Relaxed structures: MnRu2Ga

Films of MnRu2Ga with (110) faces were cut to different thicknesses. Each has the bulk's composition, and bare surfaces. The in-plane lattice was held at the bulk's, and all atoms relaxed.

MnRu2Ga (Fm-3m), spin-polarized, not the ground state, relaxed in r2SCAN:
{"group": "Fm-3m", "cell": {"a": 5.961}, "sites": [["Ga", "4b", 0, 0, 0.5], ["Mn", "4a", 0, 0, 0], ["Ru", "8c", 0.25, 0.25, 0.25]]}

MnRu2Ga (Fm-3m), spin-polarized, not the ground state, relaxed in PBEsol:
{"group": "Fm-3m", "cell": {"a": 5.914}, "sites": [["Ga", "4b", 0, 0, 0.5], ["Mn", "4a", 0, 0, 0], ["Ru", "8c", 0.25, 0.25, 0.25]]}

The (110) surface of MnRu2Ga (Fm-3m), 4.2 Å film, spin-polarized, not the ground state, relaxed in r2SCAN (doubtful):
8
Lattice="4.2151 0 0 0 5.9611 0 0 0 15.0909" pbc="T T F"
Ga 2.108 0 6.207
Mn 2.108 2.981 6.194
Ru 0 1.421 6.723
Ru 0 4.54 6.723
Ru 2.108 1.559 8.368
Ru 2.108 4.402 8.368
Mn 0 0 8.897
Ga 0 2.981 8.883

The (110) surface of MnRu2Ga (Fm-3m), 4.2 Å film, spin-polarized, not the ground state, relaxed in PBEsol:
8
Lattice="4.1818 0 0 0 5.9139 0 0 0 15.0909" pbc="T T F"
Ga 2.091 0 6.219
Mn 2.091 2.957 6.469
Ru 0 1.463 6.674
Ru 0 4.451 6.674
Ru 2.091 1.494 8.417
Ru 2.091 4.42 8.417
Mn 0 0 8.622
Ga 0 2.957 8.872

The (110) surface of MnRu2Ga (Fm-3m), 6.3 Å film, spin-polarized, not the ground state, relaxed in r2SCAN:
12
Lattice="4.2151 0 0 0 5.9611 0 0 0 17.1818" pbc="T T F"
Ga 2.108 0 6.321
Mn 2.108 2.981 6.468
Ru 0 1.437 6.588
Ru 0 4.524 6.588
Mn 0 0 8.591
Ru 2.108 1.458 8.591
Ga 0 2.981 8.591
Ru 2.108 4.503 8.591
Ru 0 1.437 10.594
Ru 0 4.524 10.594
Mn 2.108 2.981 10.713
Ga 2.108 0 10.861

The (110) surface of MnRu2Ga (Fm-3m), 6.3 Å film, spin-polarized, not the ground state, relaxed in PBEsol:
12
Lattice="4.1818 0 0 0 5.9139 0 0 0 17.1818" pbc="T T F"
Ga 2.091 0 6.262
Ru 0 1.44 6.607
Mn 2.091 2.957 6.577
Ru 0 4.474 6.607
Mn 0 0 8.591
Ru 2.091 1.421 8.591
Ga 0 2.957 8.591
Ru 2.091 4.493 8.591
Ru 0 1.44 10.575
Mn 2.091 2.957 10.604
Ru 0 4.474 10.575
Ga 2.091 0 10.919

The (110) surface of MnRu2Ga (Fm-3m), 8.4 Å film, spin-polarized, not the ground state, relaxed in r2SCAN (doubtful):
16
Lattice="4.2151 0 0 0 5.9611 0 0 0 19.2727" pbc="T T F"
Ga 2.108 0 6.274
Mn 2.108 2.981 6.389
Ru 0 1.408 6.609
Ru 0 4.553 6.609
Ru 2.108 1.477 8.516
Ru 2.108 4.484 8.516
Ga 0 2.981 8.641
Mn 0 0 8.657
Ga 2.108 0 10.631
Mn 2.108 2.981 10.616
Ru 0 1.503 10.757
Ru 0 4.458 10.757
Ru 2.108 1.573 12.664
Ru 2.108 4.388 12.664
Mn 0 0 12.884
Ga 0 2.981 12.998

The (110) surface of MnRu2Ga (Fm-3m), 8.4 Å film, spin-polarized, not the ground state, relaxed in PBEsol:
16
Lattice="4.1818 0 0 0 5.9139 0 0 0 19.2727" pbc="T T F"
Ga 2.091 0 6.238
Mn 2.091 2.957 6.507
Ru 0 1.427 6.642
Ru 0 4.487 6.642
Ru 2.091 1.463 8.519
Ru 2.091 4.451 8.519
Mn 0 0 8.644
Ga 0 2.957 8.654
Ga 2.091 0 10.619
Mn 2.091 2.957 10.628
Ru 0 1.494 10.754
Ru 0 4.42 10.754
Ru 2.091 1.53 12.631
Ru 2.091 4.384 12.631
Mn 0 0 12.765
Ga 0 2.957 13.035
